Relaxed surfaces of Y5Al3C4 (P4/mbm)

Miller indices refer to the conventional cell with roughly a = 10.9 Å, c = 3.5 Å. A slab's termination, or an adsorbate's site, needn't be the most stable one. Unless it was free, the lattice is the bulk crystal's, which may come from another functional.

A (110) slab with Al2C6Y10 beyond the crystal's formula (Al8C14Y20), relaxed in r2SCAN:
42
Lattice="3.514 0 0 0 15.4211 0 0 0 28.0144" pbc="T T F"
Y 0 9.921 7.679
Y 0 13.211 7.679
C 1.757 11.566 7.771
Y 0 1.391 8.455
Y 0 6.32 8.455
C 1.757 1.352 10.059
C 1.757 6.359 10.059
Al 1.757 8.435 10.1
C 0 9.513 10.119
C 0 13.618 10.119
Al 1.757 14.697 10.1
Y 1.757 11.566 10.173
Y 1.757 3.855 10.364
Y 0 1.316 11.847
Y 0 6.394 11.847
C 0 3.855 12.156
Y 0 9.853 12.614
Y 0 13.278 12.614
C 1.757 11.566 12.655
Al 1.757 3.855 13.331
Al 1.757 0 14.007
Al 1.757 7.711 14.007
Al 1.757 11.566 14.684
Y 0 2.143 15.401
C 1.757 3.855 15.359
Y 0 5.568 15.401
C 0 11.566 15.858
Y 0 9.027 16.167
Y 0 14.105 16.167
Y 1.757 11.566 17.651
Y 1.757 3.855 17.841
Al 1.757 0.724 17.914
C 0 1.803 17.895
C 0 5.908 17.895
Al 1.757 6.986 17.914
C 1.757 9.062 17.955
C 1.757 14.069 17.955
Y 0 9.101 19.559
Y 0 14.031 19.559
C 1.757 3.855 20.244
Y 0 2.21 20.335
Y 0 5.501 20.335

A (110) slab with AlC6Y15 beyond the crystal's formula (Al16C26Y40), relaxed in r2SCAN:
82
Lattice="3.514 0 0 0 30.8423 0 0 0 28.0144" pbc="T T F"
Y 0 9.885 7.676
Y 0 25.366 7.664
Y 0 28.652 7.657
C 1.757 11.556 7.842
Y 0 13.199 7.806
C 1.757 27.008 7.753
Y 0 1.393 8.442
Y 0 6.262 8.447
Y 0 16.889 8.502
Y 0 21.79 8.457
C 1.757 1.347 10.049
C 1.757 6.296 10.055
Al 1.757 8.338 10.078
C 0 9.442 10.132
Al 1.757 14.821 10.095
C 1.757 16.902 10.097
C 1.757 21.832 10.062
Al 1.757 23.899 10.094
C 0 24.971 10.109
C 0 29.052 10.103
Al 1.757 30.125 10.073
Y 1.757 11.312 10.222
Y 1.757 27.014 10.157
Y 1.757 3.817 10.366
Y 1.757 19.349 10.371
Y 0 1.295 11.841
Y 0 6.343 11.851
Y 0 16.819 11.879
Y 0 21.88 11.852
C 0 3.822 12.164
C 0 19.349 12.214
C 1.757 11.523 12.644
Y 0 13.231 12.624
Y 0 25.312 12.605
C 1.757 27.017 12.646
Y 0 28.721 12.602
Y 0 9.784 12.664
Al 1.757 3.824 13.338
Al 1.757 19.35 13.34
Al 1.757 0 14.007
Al 1.757 7.651 14.007
Al 1.757 15.421 14.007
Al 1.757 23.191 14.007
Al 1.757 11.492 14.674
Al 1.757 27.019 14.677
Y 0 2.121 15.413
C 1.757 3.826 15.368
Y 0 5.531 15.41
Y 0 17.612 15.39
C 1.757 19.319 15.371
Y 0 21.058 15.35
C 0 11.493 15.801
C 0 27.02 15.851
Y 0 14.023 16.136
Y 0 8.963 16.163
Y 0 24.499 16.164
Y 0 29.547 16.173
Y 1.757 11.493 17.644
Y 1.757 27.025 17.648
Y 1.757 19.53 17.792
Al 1.757 0.718 17.941
C 0 1.79 17.912
Y 1.757 3.828 17.858
C 0 5.871 17.906
Al 1.757 6.943 17.92
C 1.757 13.94 17.917
Al 1.757 16.021 17.919
C 0 21.401 17.883
Al 1.757 22.504 17.936
C 1.757 9.01 17.952
C 1.757 24.546 17.959
C 1.757 29.495 17.965
Y 0 13.954 19.513
Y 0 9.053 19.557
Y 0 24.58 19.567
Y 0 29.449 19.573
Y 0 17.643 20.209
C 1.757 19.286 20.172
C 1.757 3.834 20.262
Y 0 20.958 20.338
Y 0 2.19 20.358
Y 0 5.476 20.351

A (110) slab with AlC6Y13 beyond the crystal's formula (Al16C26Y38), relaxed in r2SCAN:
80
Lattice="3.514 0 0 0 30.8423 0 0 0 28.0144" pbc="T T F"
Y 0 13.115 7.68
C 1.757 11.414 7.82
Y 0 25.255 7.79
Y 0 28.521 7.761
Y 0 9.816 7.91
C 1.757 26.891 7.878
Y 0 1.132 8.444
Y 0 16.777 8.405
Y 0 21.731 8.536
Al 1.757 14.694 10.016
C 1.757 16.759 10.005
C 1.757 1.252 10.067
C 0 13.637 10.087
C 1.757 21.748 10.148
Y 1.757 3.644 10.186
Al 1.757 23.812 10.223
C 0 24.891 10.241
C 0 28.968 10.208
Al 1.757 30.021 10.203
C 0 9.675 10.308
Y 1.757 11.607 10.255
Y 1.757 26.908 10.278
Al 1.757 8.563 10.387
Y 1.757 19.253 10.365
Y 0 6.379 11.736
Y 0 1.264 11.844
Y 0 16.689 11.796
C 0 3.887 11.931
Y 0 21.773 11.93
C 0 19.204 12.144
Y 0 13.355 12.608
Y 0 9.975 12.731
C 1.757 11.665 12.704
Y 0 25.232 12.743
Y 0 28.654 12.706
C 1.757 26.943 12.793
Al 1.757 3.888 13.174
Al 1.757 19.114 13.3
Al 1.757 7.708 13.85
Al 1.757 0 14.007
Al 1.757 15.421 14.007
Al 1.757 23.134 14.165
Al 1.757 11.728 14.715
Al 1.757 26.954 14.841
C 1.757 3.9 15.222
Y 0 2.189 15.308
Y 0 5.61 15.271
C 1.757 19.177 15.31
Y 0 20.867 15.284
Y 0 17.488 15.406
C 0 11.639 15.87
Y 0 9.069 16.084
C 0 26.955 16.084
Y 0 14.153 16.218
Y 0 29.578 16.17
Y 0 24.464 16.278
Y 1.757 11.589 17.65
Al 1.757 22.279 17.628
Y 1.757 3.934 17.737
C 0 21.167 17.707
Al 1.757 0.821 17.812
C 0 1.874 17.806
C 0 5.951 17.773
Al 1.757 7.03 17.791
Y 1.757 19.235 17.76
Y 1.757 27.198 17.828
C 1.757 9.095 17.866
C 0 17.205 17.928
C 1.757 29.59 17.947
C 1.757 14.083 18.009
Al 1.757 16.148 17.998
Y 0 9.111 19.479
Y 0 14.065 19.609
Y 0 29.71 19.57
C 1.757 3.951 20.136
Y 0 21.026 20.104
Y 0 5.588 20.224
C 1.757 19.428 20.194
Y 0 2.321 20.254
Y 0 17.728 20.335

A (110) slab with C6Y10 beyond the crystal's formula (Al18C30Y40), relaxed in r2SCAN:
88
Lattice="3.514 0 0 0 30.8423 0 0 0 29.3115" pbc="T T F"
Al 1.757 3.509 7.916
Y 0 9.974 8.306
Y 0 13.256 8.31
C 1.757 11.606 8.392
Y 0 25.274 8.373
Y 0 28.545 8.352
C 1.757 26.921 8.455
C 0 3.937 8.89
Y 0 1.307 9.003
Y 0 6.32 9.065
Y 0 16.846 9.104
Y 0 21.715 9.142
C 1.757 1.312 10.721
C 1.757 6.414 10.702
C 0 9.568 10.743
C 0 13.649 10.748
Al 1.757 14.722 10.731
C 1.757 16.79 10.709
Al 1.757 30.084 10.742
Y 1.757 3.848 10.828
Al 1.757 8.466 10.768
Y 1.757 11.594 10.804
C 1.757 21.757 10.755
Al 1.757 23.823 10.785
C 0 24.891 10.815
C 0 28.975 10.791
Y 1.757 26.951 10.868
Y 1.757 19.271 11.041
Y 0 1.348 12.441
Y 0 6.358 12.442
Y 0 16.732 12.499
Y 0 21.798 12.534
C 0 3.853 12.823
C 0 19.265 12.838
Y 0 9.886 13.243
Y 0 13.303 13.244
C 1.757 11.595 13.281
Y 0 25.257 13.319
C 1.757 26.965 13.347
Y 0 28.667 13.297
Al 1.757 3.88 13.921
Al 1.757 19.235 14.004
Al 1.757 7.728 14.596
Al 1.757 0 14.656
Al 1.757 15.421 14.656
Al 1.757 23.114 14.716
Al 1.757 11.608 15.308
Al 1.757 26.962 15.391
Y 0 2.176 16.014
C 1.757 3.877 15.964
Y 0 5.585 15.992
C 1.757 19.247 16.03
Y 0 17.539 16.068
Y 0 20.957 16.069
C 0 11.578 16.473
C 0 26.989 16.488
Y 0 9.044 16.777
Y 0 14.11 16.812
Y 0 24.484 16.87
Y 0 29.494 16.87
Y 1.757 11.571 18.271
Y 1.757 3.892 18.443
C 0 1.867 18.521
C 0 5.951 18.496
Al 1.757 7.019 18.527
Y 1.757 19.249 18.508
Al 1.757 22.376 18.543
Y 1.757 26.994 18.484
Al 1.757 0.758 18.569
C 1.757 9.086 18.556
C 1.757 14.052 18.602
Al 1.757 16.12 18.58
C 0 17.194 18.563
C 0 21.274 18.568
C 1.757 24.428 18.609
C 1.757 29.531 18.59
Y 0 9.127 20.169
Y 0 13.997 20.207
Y 0 24.522 20.246
Y 0 29.535 20.308
C 0 26.905 20.422
C 1.757 3.921 20.856
Y 0 5.568 20.938
C 1.757 19.236 20.919
Y 0 2.297 20.96
Y 0 17.586 21.002
Y 0 20.868 21.005
Al 1.757 27.334 21.395

A (110) slab with AlC2Y11 beyond the crystal's formula (Al16C22Y36), relaxed in r2SCAN:
74
Lattice="3.514 0 0 0 30.8423 0 0 0 28.0144" pbc="T T F"
Y 0 25.388 7.662
Y 0 28.669 7.715
C 1.757 27.028 7.778
Y 0 21.805 8.41
Y 0 1.377 8.549
Y 0 16.819 8.53
Y 0 6.306 8.683
C 1.757 21.833 10.015
C 1.757 16.891 10.057
Al 1.757 23.892 10.052
C 0 24.956 10.101
C 1.757 1.319 10.159
C 1.757 6.228 10.226
Y 1.757 11.54 10.184
Y 1.757 26.997 10.187
C 0 29.028 10.168
Al 1.757 30.1 10.163
Al 1.757 14.851 10.284
Y 1.757 19.362 10.315
Al 1.757 8.268 10.438
Y 1.757 3.777 10.465
Y 0 21.882 11.813
Y 0 16.91 11.89
Y 0 1.251 11.954
Y 0 6.22 12.041
C 0 19.399 12.16
C 0 3.734 12.385
C 1.757 11.613 12.479
Y 0 13.324 12.496
Y 0 9.884 12.571
Y 0 25.256 12.604
C 1.757 26.952 12.671
Y 0 28.661 12.665
Al 1.757 19.41 13.312
Al 1.757 3.717 13.472
Al 1.757 15.457 13.928
Al 1.757 7.711 14.007
Al 1.757 23.132 14.007
Al 1.757 30.806 14.086
Al 1.757 11.704 14.542
Al 1.757 26.853 14.702
Y 0 17.603 15.349
C 1.757 19.311 15.343
Y 0 5.537 15.444
Y 0 21.007 15.41
Y 0 2.097 15.518
C 1.757 3.808 15.535
C 0 11.687 15.629
C 0 26.864 15.854
Y 0 9.201 15.974
Y 0 14.17 16.061
Y 0 29.354 16.124
Y 0 24.381 16.201
Y 1.757 11.644 17.549
Al 1.757 7.153 17.577
Al 1.757 0.57 17.73
Y 1.757 26.902 17.699
Y 1.757 3.881 17.83
C 1.757 9.193 17.789
C 0 17.235 17.846
Y 1.757 19.267 17.828
C 1.757 14.102 17.855
Al 1.757 16.164 17.852
C 0 21.308 17.914
Al 1.757 22.371 17.963
C 1.757 24.431 17.999
C 1.757 29.372 17.957
Y 0 9.115 19.331
Y 0 14.044 19.465
Y 0 29.444 19.484
Y 0 24.459 19.604
C 1.757 19.236 20.236
Y 0 17.594 20.3
Y 0 20.875 20.353

A (110) slab with Al2C4Y6 beyond the crystal's formula (Al8C12Y16), relaxed in r2SCAN:
36
Lattice="3.514 0 0 0 15.4211 0 0 0 26.4083" pbc="T T F"
Y 0 0.476 7.913
Y 0 7.234 7.913
C 1.757 1.187 9.274
Y 1.757 3.855 9.349
C 1.757 6.524 9.274
C 0 9.432 9.463
Y 1.757 11.566 9.511
C 0 13.7 9.463
Al 1.757 8.525 9.879
Al 1.757 14.607 9.879
Y 0 1.388 11.092
Y 0 6.322 11.092
C 0 3.855 11.231
C 1.757 11.566 11.896
Y 0 9.884 11.983
Y 0 13.248 11.983
Al 1.757 3.855 12.407
Al 1.757 0 13.204
Al 1.757 7.711 13.204
Al 1.757 11.566 14.001
Y 0 2.173 14.425
Y 0 5.537 14.425
C 1.757 3.855 14.512
C 0 11.566 15.178
Y 0 9.099 15.316
Y 0 14.033 15.316
Al 1.757 0.814 16.529
Al 1.757 6.896 16.529
C 0 1.721 16.946
Y 1.757 3.855 16.897
C 0 5.989 16.946
C 1.757 8.897 17.134
Y 1.757 11.566 17.059
C 1.757 14.234 17.134
Y 0 8.187 18.496
Y 0 14.945 18.496
